Relaxed surfaces of AsTa29N50 (Amm2)

Miller indices refer to the conventional cell with roughly a = 10.3 Å, b = 19.3 Å, c = 10.2 Å. A slab's termination, or an adsorbate's site, needn't be the most stable one. Unless it was free, the lattice is the bulk crystal's, which may come from another functional.

A (010) slab (2 As, 100 N and 58 Ta atoms), relaxed in r2SCAN with the first 64 atoms held:
160
Lattice="10.2525 0 0 0 10.2772 0 0 0 32.3394" pbc="T T F"
N 5.591 1.356 13.235
Ta 3.741 1.944 13.242
N 1.967 3.324 13.242
Ta 3.111 5.139 13.248
N 1.967 6.953 13.242
Ta 3.741 8.333 13.242
N 5.591 8.921 13.235
N 2.691 0 13.253
Ta 7.095 0 13.286
N 8.286 1.779 13.267
Ta 6.487 3.186 13.255
N 4.643 3.793 13.254
N 7.561 5.139 13.255
N 4.643 6.485 13.254
Ta 6.487 7.091 13.255
N 8.286 8.499 13.267
Ta 2.012 0 15.165
N 7.672 0 15.222
N 0.482 1.347 15.173
N 3.16 1.812 15.182
Ta 8.869 1.944 15.194
Ta 1.374 3.173 15.189
N 7.113 3.324 15.186
N 9.771 3.779 15.225
N 2.436 5.139 15.184
Ta 8.251 5.139 15.188
N 9.771 6.499 15.225
N 7.113 6.953 15.186
Ta 1.374 7.104 15.189
Ta 8.869 8.333 15.194
N 3.16 8.465 15.182
N 0.482 8.931 15.173
N 2.742 0 17.115
As 7.044 0 17.115
N 5.656 1.329 17.115
N 8.25 1.655 17.115
Ta 3.787 1.91 17.115
Ta 6.506 3.189 17.115
N 1.995 3.326 17.115
N 4.669 3.77 17.115
Ta 3.125 5.139 17.115
N 7.561 5.139 17.115
N 4.669 6.508 17.115
N 1.995 6.952 17.115
Ta 6.506 7.088 17.115
Ta 3.787 8.367 17.115
N 8.25 8.622 17.115
N 5.656 8.948 17.115
N 7.672 0 19.007
N 3.16 1.812 19.047
Ta 8.869 1.944 19.036
Ta 1.374 3.173 19.041
N 7.113 3.324 19.044
N 9.771 3.779 19.004
N 2.436 5.139 19.045
Ta 8.251 5.139 19.041
N 9.771 6.499 19.004
N 7.113 6.953 19.044
Ta 1.374 7.104 19.041
Ta 8.869 8.333 19.036
N 3.16 8.465 19.047
Ta 2.012 0 19.064
N 0.482 1.347 19.056
N 0.482 8.931 19.056
N 9.855 3.727 7.284
N 9.855 6.55 7.284
N 8.008 0 7.449
N 0.465 1.353 7.449
N 2.945 1.685 7.429
N 7.249 3.398 7.422
N 2.33 5.139 7.448
N 7.249 6.879 7.422
N 2.945 8.592 7.429
N 0.465 8.924 7.449
Ta 1.489 3.207 7.543
Ta 1.489 7.07 7.543
Ta 8.814 1.925 7.568
Ta 8.325 5.139 7.596
Ta 8.814 8.352 7.568
As 1.739 0 7.676
Ta 7.132 0 9.325
N 5.637 1.359 9.275
Ta 3.726 1.911 9.267
Ta 6.5 3.193 9.273
N 4.621 3.761 9.263
Ta 3.13 5.139 9.302
N 4.621 6.516 9.263
Ta 6.5 7.084 9.273
Ta 3.726 8.366 9.267
N 5.637 8.918 9.275
N 2.543 0 9.381
N 8.333 1.855 9.399
N 1.931 3.307 9.393
N 7.701 5.139 9.413
N 1.931 6.97 9.393
N 8.333 8.422 9.399
Ta 1.983 0 11.317
N 7.81 0 11.283
N 0.464 1.35 11.349
N 3.169 1.787 11.285
Ta 1.369 3.179 11.34
N 7.078 3.334 11.303
N 2.441 5.139 11.296
N 7.078 6.943 11.303
Ta 1.369 7.098 11.34
N 3.169 8.49 11.285
N 0.464 8.928 11.349
Ta 8.871 1.95 11.358
N 9.778 3.788 11.364
Ta 8.254 5.139 11.363
N 9.778 6.49 11.364
Ta 8.871 8.327 11.358
Ta 7.094 0 20.915
Ta 6.492 3.176 20.941
N 4.653 3.796 20.928
Ta 3.112 5.139 20.938
N 4.653 6.481 20.928
Ta 6.492 7.101 20.941
N 2.685 0 21.006
N 5.585 1.357 20.962
N 8.305 1.769 20.982
Ta 3.745 1.969 20.952
N 1.951 3.339 21.001
N 7.564 5.139 20.996
N 1.951 6.938 21.001
Ta 3.745 8.308 20.952
N 8.305 8.508 20.982
N 5.585 8.921 20.962
N 7.713 0 22.89
N 3.211 1.854 22.911
N 7.038 3.276 22.892
N 2.535 5.139 22.89
N 7.038 7.002 22.892
N 3.211 8.423 22.911
Ta 2.018 0 23.013
N 0.506 1.359 23.027
Ta 8.873 1.93 23.021
Ta 1.369 3.197 23.032
N 9.74 3.775 23.014
Ta 8.236 5.139 22.993
N 9.74 6.502 23.014
Ta 1.369 7.08 23.032
Ta 8.873 8.347 23.021
N 0.506 8.918 23.027
Ta 7.108 0 24.706
Ta 3.701 1.951 24.746
Ta 6.549 3.187 24.731
Ta 3.143 5.139 24.71
Ta 6.549 7.09 24.731
Ta 3.701 8.327 24.746
N 2.851 0 24.842
N 7.394 5.139 24.82
N 8.163 1.76 24.883
N 2.083 3.386 24.891
N 2.083 6.891 24.891
N 8.163 8.517 24.883
N 5.559 1.355 24.954
N 4.69 3.782 24.963
N 4.69 6.495 24.963
N 5.559 8.922 24.954

A (010) slab (2 As, 100 N and 58 Ta atoms), relaxed in r2SCAN:
160
Lattice="10.2525 0 0 0 10.2772 0 0 0 32.3233" pbc="T T F"
N 0.421 1.404 7.171
N 0.421 8.873 7.171
N 7.243 3.363 7.426
N 7.243 6.914 7.426
N 7.978 0 7.498
N 3.042 1.681 7.471
N 2.264 5.139 7.456
N 3.042 8.596 7.471
Ta 1.883 0 7.632
Ta 8.819 1.963 7.581
Ta 1.419 3.202 7.574
N 9.833 3.807 7.57
N 9.833 6.471 7.57
Ta 1.419 7.075 7.574
Ta 8.819 8.314 7.581
Ta 8.267 5.139 7.674
Ta 7.157 0 9.306
N 5.64 1.356 9.304
Ta 3.722 1.912 9.294
Ta 6.492 3.169 9.305
N 4.615 3.763 9.309
Ta 3.125 5.139 9.31
N 4.615 6.515 9.309
Ta 6.492 7.109 9.305
Ta 3.722 8.366 9.294
N 5.64 8.921 9.304
N 8.367 1.837 9.425
N 1.948 3.272 9.409
N 1.948 7.005 9.409
N 8.367 8.44 9.425
N 2.343 0 9.489
N 7.617 5.139 9.458
N 7.876 0 11.325
N 3.145 1.61 11.304
N 7.107 3.325 11.303
N 2.445 5.139 11.284
N 7.107 6.952 11.303
N 3.145 8.667 11.304
As 1.929 0 11.377
N 0.528 1.332 11.398
Ta 8.918 1.907 11.387
Ta 1.374 3.183 11.362
N 9.801 3.774 11.381
Ta 8.257 5.139 11.394
N 9.801 6.504 11.381
Ta 1.374 7.094 11.362
Ta 8.918 8.37 11.387
N 0.528 8.945 11.398
N 2.554 0 13.243
Ta 3.744 1.936 13.222
Ta 6.494 3.171 13.231
N 4.643 3.775 13.185
Ta 3.133 5.139 13.219
N 4.643 6.502 13.185
Ta 6.494 7.106 13.231
Ta 3.744 8.341 13.222
Ta 7.132 0 13.274
N 5.609 1.345 13.266
N 8.273 1.817 13.281
N 1.998 3.325 13.256
N 7.548 5.139 13.273
N 1.998 6.952 13.256
N 8.273 8.46 13.281
N 5.609 8.932 13.266
Ta 1.968 0 15.171
N 7.824 0 15.191
N 0.466 1.358 15.218
N 3.16 1.784 15.169
Ta 8.868 1.946 15.225
Ta 1.363 3.187 15.198
N 7.089 3.331 15.201
N 9.771 3.794 15.197
N 2.447 5.139 15.172
Ta 8.234 5.139 15.221
N 9.771 6.483 15.197
N 7.089 6.947 15.201
Ta 1.363 7.09 15.198
Ta 8.868 8.331 15.225
N 3.16 8.494 15.169
N 0.466 8.919 15.218
N 2.698 0 17.133
N 5.592 1.358 17.106
Ta 3.741 1.946 17.099
Ta 6.489 3.187 17.125
N 1.962 3.331 17.122
N 4.644 3.794 17.126
Ta 3.107 5.139 17.103
N 4.644 6.483 17.126
N 1.962 6.947 17.122
Ta 6.489 7.09 17.125
Ta 3.741 8.331 17.099
N 5.592 8.919 17.106
Ta 7.095 0 17.152
N 8.286 1.784 17.155
N 7.573 5.139 17.152
N 8.286 8.494 17.155
Ta 2.006 0 19.049
N 3.147 1.817 19.042
N 2.422 5.139 19.05
N 3.147 8.46 19.042
N 7.681 0 19.081
N 0.482 1.345 19.057
Ta 8.87 1.936 19.101
Ta 1.368 3.171 19.093
N 7.124 3.325 19.067
N 9.769 3.775 19.138
Ta 8.26 5.139 19.104
N 9.769 6.502 19.138
N 7.124 6.952 19.067
Ta 1.368 7.106 19.093
Ta 8.87 8.341 19.101
N 0.482 8.932 19.057
As 7.055 0 20.946
N 5.654 1.332 20.925
Ta 3.791 1.907 20.936
N 4.675 3.774 20.942
Ta 3.131 5.139 20.929
N 4.675 6.504 20.942
Ta 3.791 8.37 20.936
N 5.654 8.945 20.925
N 2.75 0 20.998
N 8.271 1.61 21.019
Ta 6.5 3.183 20.961
N 1.98 3.325 21.02
N 7.571 5.139 21.039
N 1.98 6.952 21.02
Ta 6.5 7.094 20.961
N 8.271 8.667 21.019
N 7.469 0 22.835
N 3.24 1.837 22.899
N 7.074 3.272 22.914
N 2.49 5.139 22.866
N 7.074 7.005 22.914
N 3.24 8.44 22.899
Ta 2.031 0 23.017
N 0.514 1.356 23.019
Ta 8.848 1.912 23.03
Ta 1.366 3.169 23.018
N 9.741 3.763 23.014
Ta 8.252 5.139 23.013
N 9.741 6.515 23.014
Ta 1.366 7.109 23.018
Ta 8.848 8.366 23.03
N 0.514 8.921 23.019
Ta 3.141 5.139 24.65
Ta 7.009 0 24.691
Ta 3.693 1.963 24.742
Ta 6.546 3.202 24.75
Ta 6.546 7.075 24.75
Ta 3.693 8.314 24.742
N 2.852 0 24.825
N 4.707 3.807 24.753
N 4.707 6.471 24.753
N 8.168 1.681 24.853
N 2.117 3.363 24.897
N 7.391 5.139 24.868
N 2.117 6.914 24.897
N 8.168 8.596 24.853
N 5.547 1.404 25.152
N 5.547 8.873 25.152

A (031) slab (2 As, 100 N and 58 Ta atoms), relaxed in r2SCAN with the first 65 atoms held:
160
Lattice="10.2772 0 0 0 18.1634 0 0 0 26.9769" pbc="T T F"
Ta 5.139 3.298 11.345
N 5.139 10.277 11.518
N 1.347 6.569 11.583
N 8.931 6.569 11.583
Ta 1.91 2.738 11.697
Ta 8.367 2.738 11.697
N 3.324 17.059 11.834
N 6.953 17.059 11.834
N 1.779 9.657 11.893
N 8.499 9.657 11.893
Ta 3.173 5.806 12.044
Ta 7.104 5.806 12.044
N 3.77 1.992 12.166
N 6.508 1.992 12.166
N 0 16.605 12.162
Ta 0 5.278 12.404
Ta 5.139 16.097 12.441
N 5.139 4.909 12.613
N 1.329 1.156 12.692
N 8.948 1.156 12.692
Ta 1.944 15.576 12.775
Ta 8.333 15.576 12.775
N 3.324 11.701 12.905
N 6.953 11.701 12.905
N 1.812 4.297 13
N 8.465 4.297 13
Ta 3.189 0.436 13.144
Ta 7.088 0.436 13.144
N 0 11.094 13.3
N 3.779 14.83 13.281
N 6.499 14.83 13.281
As 0 18.144 13.43
Ta 5.139 10.736 13.519
N 1.347 13.986 13.75
N 8.931 13.986 13.75
N 5.139 17.706 13.705
Ta 1.944 10.199 13.849
Ta 8.333 10.199 13.849
N 3.324 6.339 14.007
N 6.953 6.339 14.007
N 1.655 17.123 14.072
N 8.622 17.123 14.072
Ta 3.173 13.24 14.237
Ta 7.104 13.24 14.237
N 3.793 9.442 14.339
N 6.485 9.442 14.339
N 0 5.721 14.384
Ta 5.139 5.367 14.611
Ta 0 12.686 14.557
N 1.356 8.629 14.828
N 8.921 8.629 14.828
N 5.139 12.337 14.799
Ta 1.944 4.837 14.951
Ta 8.333 4.837 14.951
N 3.324 0.948 15.1
N 6.953 0.948 15.1
N 1.812 11.724 15.182
N 8.465 11.724 15.182
Ta 3.186 7.881 15.321
Ta 7.091 7.881 15.321
N 0 0.455 15.367
N 3.793 4.067 15.422
N 6.485 4.067 15.422
Ta 0 7.383 15.671
Ta 5.139 18.147 15.703
N 3.326 1.955 7.437
N 6.952 1.955 7.437
N 0 1.383 7.888
Ta 5.139 1.268 8.119
N 1.477 4.308 8.253
N 8.8 4.308 8.253
Ta 1.907 0.731 8.376
Ta 8.37 0.731 8.376
N 3.335 14.861 8.573
N 6.942 14.861 8.573
Ta 3.015 3.432 8.834
Ta 7.263 3.432 8.834
N 3.828 17.976 8.79
N 6.449 17.976 8.79
Ta 0 3.271 8.901
N 0 14.238 8.999
Ta 5.139 14.122 9.247
N 1.359 17.197 9.284
N 8.918 17.197 9.284
N 5.139 2.709 9.362
Ta 1.911 13.645 9.532
Ta 8.367 13.645 9.532
N 3.353 9.487 9.651
N 6.924 9.487 9.651
N 1.927 2.049 9.755
N 8.35 2.049 9.755
Ta 3.186 16.508 9.777
Ta 7.091 16.508 9.777
N 3.818 12.681 9.896
N 6.459 12.681 9.896
N 0 8.891 10.078
Ta 0 16.014 10.167
Ta 5.139 8.767 10.359
N 1.356 11.877 10.364
N 8.921 11.877 10.364
N 5.139 15.554 10.499
Ta 1.926 8.266 10.639
Ta 8.351 8.266 10.639
N 3.339 4.222 10.673
N 6.938 4.222 10.673
Ta 3.178 11.166 10.827
Ta 7.099 11.166 10.827
N 1.788 14.953 10.875
N 8.49 14.953 10.875
N 0 3.583 11.029
N 3.801 7.319 11.051
N 6.476 7.319 11.051
Ta 0 10.631 11.188
N 1.346 3.339 15.975
N 8.931 3.339 15.975
N 5.139 6.996 15.998
N 3.305 13.83 16.158
N 6.972 13.83 16.158
Ta 1.941 17.643 16.153
Ta 8.336 17.643 16.153
Ta 3.22 2.366 16.345
Ta 7.057 2.366 16.345
N 1.786 6.405 16.342
N 8.492 6.405 16.342
N 0 13.245 16.512
N 3.771 16.891 16.543
N 6.506 16.891 16.543
Ta 0 1.894 16.601
N 5.139 1.752 16.868
Ta 5.139 12.835 16.856
N 1.327 16.13 17.132
N 8.95 16.13 17.132
N 3.239 8.591 17.245
N 7.038 8.591 17.245
Ta 1.936 12.296 17.227
Ta 8.341 12.296 17.227
N 1.77 1.129 17.323
N 8.507 1.129 17.323
Ta 3.191 15.172 17.467
Ta 7.086 15.172 17.467
N 0 8.005 17.614
N 3.759 11.602 17.715
N 6.518 11.602 17.715
Ta 0 14.679 17.771
N 5.139 14.547 17.979
Ta 5.139 7.345 18.107
N 1.278 10.782 18.143
N 8.999 10.782 18.143
Ta 2.084 7.241 18.167
Ta 8.193 7.241 18.167
N 1.789 13.938 18.447
N 8.489 13.938 18.447
Ta 3.258 9.896 18.637
Ta 7.019 9.896 18.637
As 0 9.526 18.676
N 3.628 6.38 18.791
N 6.649 6.38 18.791
N 5.139 9.259 19.147
N 1.708 8.76 19.492
N 8.569 8.76 19.492

A (111) slab (2 As, 100 N and 58 Ta atoms), relaxed in r2SCAN with the first 70 atoms held:
160
Lattice="10.94 0 0 -4.8041 13.6988 0 0 0 29.39" pbc="T T F"
N 5.527 12.427 11.743
Ta 0.685 7.465 11.807
Ta -3.415 12.796 11.934
Ta 9.5 0.799 12.007
N 0.546 1.16 12.216
Ta 5.402 6.116 12.159
Ta 1.57 10.544 12.351
N 0.825 12.44 12.447
N 1.083 5.573 12.473
N 7.392 6.254 12.566
N 3.6 10.74 12.574
N 5.884 4.041 12.745
N 8.627 2.319 12.842
N 2.105 8.519 12.798
N -2.514 9.229 12.916
Ta 7.967 4.23 12.96
N -2.005 13.641 13.124
Ta 4.104 8.647 13.153
Ta 4.792 0.291 13.289
Ta 1.959 2.051 13.376
Ta -2.119 7.316 13.521
N 3.96 2.357 13.575
Ta 4.996 11.735 13.704
N 4.541 6.757 13.776
N 4.283 13.642 13.831
N -3.918 11.941 13.937
N -1.533 5.167 14.023
N -0.132 7.333 13.977
N 5.527 9.704 14.143
N 1.083 3.579 14.231
N 0.825 10.4 14.245
As 0.433 5.387 14.272
N 6.233 1.127 14.466
Ta -3.415 9.847 14.534
Ta 8.225 1.475 14.652
Ta 5.402 3.199 14.729
N 7.392 3.586 14.918
Ta 1.275 8.506 14.871
N 7.928 7.951 15.145
Ta -2.535 12.941 15.072
N 1.546 1.171 15.19
N 3.25 8.638 15.272
N -0.506 13.137 15.294
N 1.81 6.34 15.354
N -2.005 10.921 15.522
N 4.541 4.723 15.569
N 4.283 11.622 15.611
Ta 3.792 6.603 15.652
N 9.636 2.335 15.838
Ta -0.013 11.04 15.888
Ta 0.685 2.68 16.024
Ta 8.821 4.399 16.091
N -0.132 4.85 16.165
Ta 4.696 9.705 16.231
Ta 5.691 0.432 16.422
N 4.969 2.335 16.546
N 0.419 9.154 16.51
N 6.682 9.867 16.615
N 7.721 0.638 16.655
N 5.197 7.636 16.824
N 7.928 5.931 16.926
N 1.429 12.103 16.866
Ta 7.204 7.832 17.046
N -3.258 12.816 17
N 2.105 3.531 17.194
Ta 3.42 12.244 17.234
Ta 4.104 3.867 17.366
Ta 1.275 5.589 17.442
N 3.25 5.97 17.623
Ta -2.845 10.906 17.645
N 5.438 4.203 7.478
Ta 6.346 2.692 8.33
N 1.434 8.865 8.28
N 8.271 2.755 8.372
Ta 2.444 7.177 8.607
N 4.33 7.332 8.624
N 2.715 5.19 8.71
N 4.341 12.699 8.713
N 6.449 0.747 8.818
N -1.758 5.625 8.867
Ta 4.763 5.116 9.005
Ta 8.476 0.702 9.143
N -1.433 10.096 9.056
Ta 0.643 10.221 9.343
Ta -1.921 11.955 9.433
N -0.114 12.353 9.409
Ta 9.558 3.86 9.455
N 0.618 3.712 9.726
N 5.143 10.118 9.662
Ta 5.641 8.312 9.781
N 5.513 3.309 9.912
N 7.606 8.329 9.995
N -3.044 13.672 9.99
N 10.001 1.6 10.114
N 6.217 6.061 10.082
N 2.14 11.207 10.317
Ta 4.172 11.612 10.304
Ta 1.015 1.778 10.398
Ta 8.211 6.269 10.359
N 1.807 6.928 10.388
Ta 1.195 13.339 10.55
Ta 1.967 4.858 10.714
N 7.969 0.037 10.938
Ta -1.928 9.271 10.916
N 8.663 4.352 11.084
N 3.944 5.048 11.17
N 0.218 9.518 11.154
N -2.371 11.332 11.2
N 2.444 2.861 11.436
N -1.295 7.348 11.424
N 5.069 1.108 11.454
Ta 4.521 3.081 11.627
N 4.96 8.024 11.569
Ta 9.091 1.596 17.775
N 3.925 10.357 17.891
N 0.196 1.879 18.01
N 8.619 3.621 17.982
N -0.807 11.024 18.045
N -2.332 8.825 18.242
N 4.846 13.326 18.199
N 5.01 0.34 18.341
N 0.291 7.059 18.287
Ta -0.29 9.115 18.347
N 5.574 4.777 18.528
Ta 4.799 6.776 18.68
Ta -4.126 13.506 18.833
Ta 7.687 5.062 18.889
Ta 1.632 2.848 18.988
N 6.709 7.116 18.991
Ta 0.602 12.198 19.011
N 3.613 3.185 19.307
N -3.656 11.547 19.303
N 0.804 4.656 19.378
N 8.018 1.373 19.458
N 1.23 9.81 19.507
N 2.575 12.15 19.474
N 2.159 1.002 19.632
N 3.806 8.212 19.575
Ta 3.4 10.366 19.838
Ta 4.092 0.871 19.972
Ta -0.072 6.294 19.991
N -2.005 6.068 20.089
Ta -2.799 8.085 20.058
Ta 5.081 4.073 20.321
Ta 4.111 13.382 20.44
N 7.091 4.005 20.58
N -0.874 8.482 20.551
N -0.31 12.788 20.556
N 5.98 13.667 20.586
N 4.837 11.224 20.69
N 4.393 5.834 20.9
Ta 7.236 2.042 21.037
N 7.029 9.246 20.989
As 6.678 11.034 21.015
N 5.283 2.052 21.066
N 1.434 7.162 21.08
Ta 3.351 7.504 21.237
Ta 0.893 9.077 21.205
N 2.777 9.34 21.799
N 8.165 0.619 21.95
